Relaxed structures: amorphous Ga26Ge6Si6Se62

A learned potential made each cell by melting and quenching, and DFT then relaxed it at 0 K.

A cell of the glass, with its volume free (26 Ga, 6 Ge, 62 Se and 6 Si atoms), relaxed in r2SCAN+rVV10:
100
Lattice="14.0766 0 0 0 14.0766 0 0 0 14.0766" pbc="T T T"
Se 1.175 1.087 0.024
Se 12.923 4.586 0.006
Se 0.101 8.592 0.044
Se 9.33 4.28 0.11
Si 2.304 8.2 0.203
Si 11.209 3.165 0.795
Se 8.555 9.608 0.761
Ga 8.453 11.999 1.029
Se 2.53 6.154 1.078
Se 3.604 9.553 1.448
Se 6.771 1.648 1.736
Ge 5.247 13.793 1.702
Ga 4.436 2.573 1.968
Se 6.25 11.728 2.298
Se 11.904 9.989 2.502
Se 3.375 0.481 2.742
Ge 9.711 9.093 2.721
Ga 3.497 7.519 2.782
Se 9.642 13.343 2.843
Se 13.69 0.071 2.916
Se 9.603 6.676 3.007
Se 10.877 2.94 3.051
Se 5.889 7.157 3.409
Se 3.729 3.838 3.819
Ga 12.963 2.092 3.894
Se 1.089 10.61 3.851
Ga 10.971 11.627 3.947
Ga 7.779 12.364 4.118
Se 0.2 4.104 4.242
Ga 5.508 5.042 4.645
Se 2.148 7.204 4.714
Se 8.985 10.27 4.733
Ga 0.304 12.769 4.669
Se 7.696 4.044 4.941
Se 12.353 7.978 5.034
Ge 8.985 6.101 5.247
Ga 2.447 9.36 5.514
Ga 13.48 9.949 5.547
Ga 5.781 7.817 5.732
Se 6.457 13.487 5.724
Se 12.34 12.095 5.934
Se 2.147 13.3 6.219
Se 4.728 9.92 6.283
Si 0.275 3.583 6.402
Se 10.732 4.938 6.494
Se 12.91 1.759 6.607
Se 8.003 7.67 6.682
Se 4.564 5.957 6.808
Ga 12.307 6.8 7.025
Se 9.382 1.35 7.178
Ga 7.645 2.965 7.269
Si 7.972 13.64 7.426
Se 2.112 2.749 7.505
Se 0.915 9.614 7.488
Se 9.236 11.731 7.528
Ge 0.866 0.753 7.583
Se 5.51 2.107 7.693
Se 0.069 5.408 7.816
Ga 1.708 11.802 8.223
Ge 3.84 8.864 8.532
Ga 10.082 5.576 8.847
Se 10.94 7.816 8.797
Ga 5.82 5.855 8.875
Se 7.885 4.619 9.084
Se 3.803 11.232 9.38
Se 0.382 13.414 9.374
Se 6.167 8.162 9.622
Se 7.164 13.494 9.592
Si 9.132 12.317 9.729
Ga 5.221 2.381 10.049
Ga 13.459 4.65 10.176
Se 10.982 13.5 10.331
Se 4.286 4.714 10.397
Se 3.571 0.796 10.534
Se 11.088 4.114 10.474
Se 13.087 10.23 10.568
Se 0.439 2.673 10.764
Ga 12.237 7.925 10.95
Se 9.346 10.478 11.048
Se 0.138 6.673 11.058
Si 11.355 11.541 11.454
Se 7.09 2.657 11.726
Ga 3.45 10.616 11.786
Se 3.037 8.109 11.93
Ge 5.471 8.185 11.999
Ga 5.583 4.486 12.471
Se 5.786 10.456 12.48
Se 10.602 7.628 12.611
Ga 10.942 5.312 12.727
Ga 3.1 1.329 12.798
Se 1.862 12 12.778
Ga 14.02 10.627 12.915
Ga 13.633 2.384 12.959
Se 6.618 6.532 13.216
Se 8.6 13.38 13.217
Ga 6.9 0.926 13.411
Se 4.85 13.659 13.414
Se 12.024 11.817 13.564
Se 11.606 1.295 13.705
Se 3.82 3.455 13.811

A cell of the glass, with its volume free (26 Ga, 6 Ge, 62 Se and 6 Si atoms), relaxed in r2SCAN+rVV10:
100
Lattice="13.9674 0 0 0 13.9674 0 0 0 13.9674" pbc="T T T"
Ga 13.29 1.222 0.193
Ga 7.857 3.388 0.247
Se 5.604 4.378 0.205
Se 9.361 11.007 0.238
Si 11.119 9.573 0.262
Se 12.86 10.971 0.267
Se 12.795 3.695 0.473
Se 3.9 7.793 0.59
Se 0.17 7.356 0.797
Ga 2.126 6.083 0.912
Si 11.118 12.393 0.894
Ga 6.016 6.643 1.002
Se 4.346 0.975 1.469
Se 0.444 0.105 1.936
Se 10.706 6.222 2.014
Ga 4.434 3.393 2.114
Se 8.831 2.886 2.299
Se 2.093 4.101 2.322
Se 11.051 8.563 2.534
Ga 13.614 8.346 2.861
Se 4.53 11.413 2.988
Se 10.829 12.629 3.109
Se 0.846 10.377 3.208
Se 7.128 6.734 3.267
Ga 8.924 4.977 3.398
Ga 12.615 0.216 3.454
Ge 4.579 13.707 3.563
Se 12.03 2.527 3.742
Se 8.21 10.459 3.811
Se 3.536 7.365 4.068
Se 5.605 3.548 4.205
Ga 1.97 5.652 4.28
Se 2.719 0.72 4.55
Se 13.583 6.48 4.478
Si 6.264 11.406 4.495
Ga 5.301 5.955 4.787
Se 6.557 13.687 4.823
Ge 0.306 11.17 5.349
Ga 3.85 2.52 5.561
Si 10.925 2.72 5.686
Se 9.724 4.688 5.656
Se 12.93 13.209 5.77
Se 2.012 4.053 6.019
Si 8.196 9.923 6.041
Se 12.475 9.819 6.12
Se 9.808 0.847 6.319
Se 9.238 7.952 6.314
Se 2.453 11.401 6.262
Se 5.913 10.127 6.367
Ge 13.644 7.825 6.531
Se 12.788 3.218 7.063
Se 9.248 11.679 7.064
Se 5.411 6.236 7.201
Se 1.861 8.016 7.313
Ga 13.625 0.88 7.496
Se 4.734 2.605 7.768
Ga 3.554 4.757 7.811
Ge 6.907 4.149 8.049
Se 1.918 0.821 8.259
Se 12.518 6.636 8.268
Ge 1.904 12.438 8.33
Ga 10.216 7.851 8.559
Ga 10.018 0.785 8.758
Se 6.473 0.132 9.114
Si 9.38 10.995 9.231
Ga 1.019 6.949 9.265
Se 0.032 11.422 9.301
Ga 11.896 3.036 9.36
Se 1.946 4.804 9.549
Se 12.374 0.63 9.555
Se 9.509 2.947 9.582
Se 3.706 11.445 9.616
Se 11.12 9.722 9.69
Se 8.712 6.487 9.823
Se 7.313 10.16 9.855
Se 6.038 4.193 10.395
Se 4.887 7.805 10.497
Se 9.619 12.891 10.524
Ga 6.142 1.867 10.718
Ga 7.169 12.52 10.716
Ga 1.642 10.609 10.884
Se 12.544 4.709 10.989
Ga 7.205 7.85 11.085
Se 1.188 8.24 11.359
Ga 3.751 12.749 11.697
Se 4.008 1.212 11.841
Se 0.648 1.456 12.179
Ga 3.335 7.222 12.159
Ge 11.18 3.123 12.515
Ga 0.324 3.751 12.489
Se 9.137 4.682 12.644
Se 11.249 7.969 12.688
Se 7.719 1.426 12.766
Se 2.48 4.964 12.787
Se 5.934 12.093 12.789
Se 2.015 11.764 12.924
Ga 5.673 0.459 13.46
Se 11.093 0.291 13.627
Se 7.571 7.975 13.629
Ga 9.644 6.662 13.801

A cell of the glass, with its volume free (26 Ga, 6 Ge, 62 Se and 6 Si atoms), relaxed in r2SCAN+rVV10:
100
Lattice="13.9681 0 0 0 13.9681 0 0 0 13.9681" pbc="T T T"
Si 2.159 7.413 0.138
Se 6.262 0.322 0.244
Se 4.025 8.732 0.168
Si 2.319 10.239 0.369
Se 9.405 2.693 0.546
Ga 9.415 8.554 0.67
Se 7.253 9.53 0.892
Se 2.533 5.37 1.035
Se 2.685 1.922 1.211
Ga 8.096 4.508 1.243
Se 0.674 8.822 1.179
Se 11.645 13.786 1.231
Se 13.314 3.283 1.292
Se 3.021 11.95 1.626
Ga 1.553 13.864 1.572
Ga 6.9 7.382 1.681
Se 11.044 9.805 1.829
Se 9.139 6.471 2.196
Se 6.222 3.535 2.542
Se 7.969 12.438 2.637
Ga 12.632 1.564 2.731
Se 12.955 6.346 2.92
Ge 12.826 11.983 2.856
Ga 1.421 5.696 3.071
Ga 9.463 10.662 3.424
Se 5.312 7.29 3.461
Se 0.359 0.071 3.678
Se 4.959 0.061 3.913
Ga 6.083 5.211 4.32
Se 11.27 2.738 4.402
Si 6.629 12.316 4.385
Ge 12.769 4.507 4.544
Se 10.968 12.432 4.544
Ga 6.084 2.153 4.575
Se 1.093 3.705 4.577
Se 5 10.656 4.603
Se 2.152 7.209 4.836
Ga 13.673 7.708 4.85
Se 0.001 10.01 4.948
Se 8.857 8.999 5.001
Ga 6.522 8.771 5.16
Se 4.344 3.771 5.326
Se 8.15 5.474 5.441
Se 3.739 13.813 5.947
Ga 12.277 11.238 6.134
Se 7.647 1.709 6.25
Ga 1.38 5.455 6.36
Se 12.842 5.982 6.48
Se 7.433 12.367 6.481
Ga 5.103 11.968 6.811
Si 8.007 3.819 6.956
Se 0.128 12.748 7.006
Se 5.346 8.062 7.098
Ga 4.194 3.909 7.75
Se 10.034 3.528 7.877
Se 11.596 10.131 8.129
Se 13.607 2.368 8.199
Se 2.464 5.423 8.424
Se 10.474 13.841 8.382
Ge 12.765 0.183 8.512
Ga 6.843 6.883 8.465
Se 9.127 7.472 8.487
Se 3.477 1.738 8.555
Se 6.443 4.401 8.65
Ga 13.77 11.025 8.796
Se 4.175 11.155 8.888
Se 1.248 9.158 9.082
Ga 9.995 5.444 9.278
Se 8.163 10.779 9.602
Se 12.342 5.853 9.838
Se 6.601 0.243 10.048
Ge 10.84 11.93 9.995
Ga 13.064 3.498 10.245
Ga 6.005 9.909 10.191
Se 13.368 12.823 10.449
Ga 4.661 12.929 10.562
Se 5.805 7.521 10.674
Ge 3.065 2.262 10.8
Si 7.575 12.401 11.1
Se 8.722 4.619 11.233
Si 0.836 9.041 11.309
Se 11.601 2.178 11.666
Se 1.065 3.424 11.745
Se 2.896 0.081 11.799
Se 12.633 9.377 11.846
Se 1.607 6.976 11.915
Ga 11.711 7.173 11.868
Se 4.724 3.328 12.042
Ga 7.712 6.685 12.062
Se 9.478 8.3 12.211
Se 1.837 10.915 12.207
Se 5.729 11.372 12.174
Se 9.201 13.129 12.44
Ge 7.754 1.359 12.534
Ga 10.498 4.046 12.857
Ga 13.538 2.116 13.241
Ga 4.337 1.44 13.565
Se 11.999 5.681 13.632
Se 13.602 13.655 13.834
Se 6.39 5.721 13.869

A cell of the glass, with its volume free (26 Ga, 6 Ge, 62 Se and 6 Si atoms), relaxed in r2SCAN+rVV10:
100
Lattice="14.094 0 0 0 14.094 0 0 0 14.094" pbc="T T T"
Ge 13.737 3.493 0.026
Si 5.516 4.838 0.045
Ge 6.787 12.889 0.084
Se 10.817 5.557 0.364
Se 7.9 0.796 0.819
Ge 9.946 7.65 0.916
Se 0.328 9.908 0.937
Se 1.313 13.581 0.982
Se 7.571 7.941 1.097
Se 0.708 6.472 1.266
Se 12.384 1.609 1.362
Se 1.788 3.101 1.404
Si 12.113 9.861 1.41
Ga 7.631 10.501 1.757
Se 5.586 11.787 1.806
Ga 12.437 6.053 2.032
Se 5.29 4.786 2.305
Ga 0.158 11.946 2.285
Ga 0.486 1.334 2.361
Se 11.888 11.866 2.444
Se 3.551 8.743 2.467
Ge 1.273 8.347 2.613
Ga 6.992 6.349 2.944
Se 11.337 8.187 2.863
Ga 1.019 4.752 3.052
Se 9.001 5.26 3.599
Se 12.842 4.482 3.729
Se 8.932 10.587 3.734
Se 1.71 11.637 4.133
Se 4.194 0.993 4.247
Se 8.176 0.934 4.392
Se 0.013 8.221 4.562
Se 2.629 5.051 4.727
Ga 4.345 9.17 4.684
Se 0.609 1.337 4.792
Ga 8.413 3.4 4.856
Se 6.21 7.615 4.963
Ga 2.675 2.759 5.178
Ga 2.329 13.729 5.185
Se 5.474 11.285 5.321
Ga 7.513 9.699 5.379
Ga 6.149 1.12 5.778
Ga 0.871 10.051 5.837
Se 11.604 13.149 5.762
Ga 9.947 0.641 6.19
Se 11.125 7.592 6.255
Se 10.304 3.174 6.455
Se 6.628 3.426 6.593
Se 2.949 9.079 6.701
Ga 4.228 11.107 7.41
Se 2.736 2.778 7.53
Se 2.365 12.883 7.474
Se 8.337 9.856 7.594
Se 8.215 6.093 7.67
Se 13.685 10.449 7.822
Se 5.811 0.031 7.857
Si 8.532 2.712 7.894
Si 9.564 7.957 7.863
Ga 12.119 12.485 7.991
Ga 12.51 8.285 8.104
Ge 3.618 0.765 8.243
Se 8.919 0.531 8.327
Se 0.025 6.483 8.412
Se 13.167 2.851 8.668
Ge 11.952 5.056 8.701
Se 5.572 11.032 9.439
Se 13.597 13.738 9.44
Se 4.924 4.715 9.73
Se 10.483 12.006 9.694
Ga 7.102 5.85 9.77
Se 3.342 7.857 9.826
Se 10.779 8.221 9.773
Se 8.462 3.642 10.046
Se 3.237 1.014 10.53
Ga 5.351 8.89 10.732
Si 12.654 2.692 10.824
Si 11.858 13.404 10.829
Ga 0.133 6.262 10.852
Se 1.895 11.695 10.876
Se 7.181 1.666 10.979
Ga 4.913 2.665 11.013
Se 7.368 7.73 11.152
Se 12.083 4.887 11.341
Ga 3.574 5.992 11.357
Ga 2.167 9.392 11.421
Ga 4.188 11.803 11.399
Se 10.904 1.356 11.485
Se 1.678 4.63 11.548
Se 0.074 8.367 11.948
Se 0.292 1.842 12.278
Se 5.41 13.65 12.395
Se 4.342 9.803 12.776
Se 12.352 12.359 12.791
Ga 7.098 2.354 13.401
Se 7.649 4.673 13.359
Se 4.609 2.783 13.476
Se 4.345 6.626 13.517
Se 10.959 9.327 13.632
Ga 13.333 0.16 13.738
Se 8.504 11.348 13.775

A cell of the glass, with its volume free (26 Ga, 6 Ge, 62 Se and 6 Si atoms), relaxed in r2SCAN+rVV10:
100
Lattice="14.0792 0 0 0 14.0792 0 0 0 14.0792" pbc="T T T"
Ga 12.992 1.321 0.149
Se 9.406 11.72 0.237
Se 6.511 13.567 0.426
Ga 9.931 2.013 0.849
Se 8.032 3.36 0.807
Se 0.9 5.034 1.152
Ge 1.582 7.268 1.164
Se 6.04 9.682 1.241
Se 12.049 3.172 1.491
Ga 5.662 7.183 1.468
Se 13.867 0.048 1.978
Ga 8.159 10.677 1.99
Se 9.487 0.115 2.216
Se 0.155 8.757 2.392
Se 3.521 7.587 2.5
Se 3.961 3.671 2.675
Ge 5.886 13.865 2.706
Se 7.197 6.031 2.827
Ga 11.594 13.489 2.852
Se 11.861 6.132 3.124
Se 3.509 13.684 3.09
Ga 1.874 4.532 3.271
Se 9.444 9.085 3.319
Ga 13.026 1.937 3.365
Se 12.539 11.351 3.406
Ga 5.318 10.335 3.454
Se 3.075 11.386 3.598
Se 6.852 1.54 3.847
Se 7.057 12.015 3.821
Si 13.452 7.416 4.052
Ga 7.768 7.662 4.396
Ga 4.853 2.628 4.556
Se 0.776 2.769 4.616
Se 9.447 3.492 4.556
Ga 11.045 10.094 4.897
Se 11.682 0.748 4.997
Se 1.281 6.327 4.968
Ga 10.744 5.398 5.064
Se 5.564 8.641 5.181
Ga 12.607 12.624 5.541
Se 12.656 8.56 5.836
Ga 2.596 11.457 6.105
Se 3.624 1.48 6.259
Se 5.754 4.21 6.325
Ga 8.145 4.404 6.283
Ga 0.233 4.526 6.26
Se 8.946 6.775 6.294
Se 0.815 13.188 6.317
Se 10.71 11.68 6.623
Se 1.876 9.334 6.803
Se 12.13 5.14 7.044
Se 4.675 12.111 7.243
Ge 5.56 9.792 7.396
Si 5.305 2.227 7.58
Se 7.044 0.774 7.71
Ge 11.354 2.825 7.895
Se 1.421 3.721 8.155
Se 3.691 6.447 8.218
Se 7.745 10.261 8.178
Se 8.957 3.567 8.445
Ge 3.53 8.789 8.413
Ga 0.278 12.738 8.652
Se 13.518 10.597 9.198
Si 1.878 5.586 9.344
Se 12.255 13.86 9.491
Se 10.585 7.54 9.568
Se 4.707 2.692 9.692
Se 0.359 7.256 9.716
Ga 8.315 8.537 9.712
Ga 3.9 12.077 9.716
Ga 9.266 5.45 9.834
Se 6.92 6.485 9.83
Se 2.083 13.738 9.862
Ga 6.437 1.045 10.038
Se 12.004 3.66 10.126
Se 3.415 9.863 10.491
Si 12.341 11.829 10.694
Se 10.114 11.229 10.811
Se 5.695 12.968 11.022
Ga 12.376 1.621 11.203
Se 8.16 1.601 11.516
Se 2.304 4.903 11.477
Si 0.723 6.514 11.859
Ga 11.162 6.985 11.943
Se 7.705 9.147 12.064
Ge 7.346 6.695 12.207
Ga 1.143 13.357 12.165
Se 9.327 5.3 12.304
Se 0.479 1.677 12.415
Se 12.923 5.591 12.733
Se 13.332 11.945 12.693
Si 9.767 10.113 12.8
Se 10.997 0.707 13.028
Se 1.591 8.257 13.081
Ga 4.509 13.924 13.069
Se 4.451 2.196 13.167
Ga 6.811 1.938 13.441
Se 5.414 6.186 13.351
Se 11.26 8.677 13.576
Se 2.756 12.45 13.587

A cell of the glass, with its volume free (26 Ga, 6 Ge, 62 Se and 6 Si atoms), relaxed in r2SCAN+rVV10:
100
Lattice="14.1679 0 0 0 14.1679 0 0 0 14.1679" pbc="T T T"
Ga 3.355 3.082 0.056
Se 3.76 5.48 0.122
Se 12.55 9.28 0.118
Ga 9.747 4.588 0.21
Se 7.433 3.584 0.306
Se 6.932 7.495 0.321
Se 11.657 3.247 0.445
Ge 0.035 7.572 0.373
Se 7.759 13.083 0.529
Se 3.867 13.245 0.474
Se 0.384 12.676 0.643
Se 1.992 8.82 0.813
Ge 5.745 11.865 0.864
Ga 12.175 13.097 1.119
Ga 0.212 10.347 1.293
Se 10.32 6.447 1.585
Ga 12.202 4.796 2.167
Se 9.296 1.269 2.431
Se 4.373 2.609 2.45
Ga 6.326 4.02 2.376
Se 14.009 6.302 2.373
Ga 8.185 7.008 2.517
Se 5.224 10.263 2.458
Si 8.932 13.138 2.536
Se 13.052 0.641 2.643
Se 10.776 11.821 2.584
Ga 0.537 12.806 3.15
Se 0.99 2.986 3.404
Se 9.035 9.04 3.595
Se 13.957 10.609 3.619
Ge 11.182 1.449 3.867
Si 2.992 3.841 3.929
Se 6.933 5.567 3.944
Se 3.132 6.107 3.897
Ga 6.976 10.5 4.024
Se 2.371 13.85 4.103
Se 11.667 3.808 4.441
Se 7.687 12.744 4.359
Se 2.804 9.967 5.21
Ga 13.995 3.578 5.421
Ga 3.06 12.289 5.713
Se 10.461 0.435 5.821
Ga 8.529 8.73 5.976
Se 6.298 9.407 6.009
Se 3.576 3.384 6.07
Si 2.752 5.549 6.11
Se 13.109 11.937 6.452
Se 5.116 13.23 6.509
Se 0.507 5.526 6.625
Se 12.431 8.551 6.614
Se 0.018 1.69 7.042
Ga 12.427 0 7.056
Se 8.834 6.684 7.212
Ga 3.279 9 7.287
Ge 11.5 6.45 7.638
Se 3.934 6.707 7.622
Se 9.461 10.353 7.781
Se 7.975 0.164 8.075
Se 2.058 12.932 8.053
Ge 0.332 11.318 8.284
Si 11.608 9.602 8.413
Se 1.173 9.061 8.636
Ga 4.427 12.389 8.563
Se 9.617 3.823 8.798
Se 5.268 2.432 8.896
Ga 8.977 8.282 9.031
Se 4.714 10.058 8.997
Ga 9.632 1.486 9.209
Se 11.691 0.196 9.421
Ga 13.55 1.821 9.452
Si 6.662 0.915 9.736
Se 11.223 7.799 9.872
Se 12.751 10.932 9.948
Ga 2.762 9.653 10.472
Se 5.576 13.175 10.585
Se 1.236 0.889 10.681
Se 2.404 4.351 10.652
Ga 8.305 4.036 10.756
Se 7.338 8.393 10.767
Se 8.983 12.104 10.791
Se 13.074 3.639 10.902
Ga 4.561 3.287 10.996
Se 6.169 5.197 11.097
Se 8.22 1.612 11.384
Se 3.848 7.829 11.498
Se 1.899 11.518 11.623
Si 0.898 2.86 11.72
Ga 7.695 10.556 11.978
Se 9.808 5.569 12.138
Ga 2.375 6.217 12.276
Ge 10.735 11.447 12.297
Ga 3.923 12.379 12.434
Se 0.04 6.389 12.527
Ga 8.641 7.624 12.719
Se 4.736 1.819 12.807
Se 5.514 10.517 12.999
Se 11.139 13.604 13.208
Ga 6.065 5.43 13.51
Se 9.322 9.806 13.692
Se 1.005 2.803 14.001
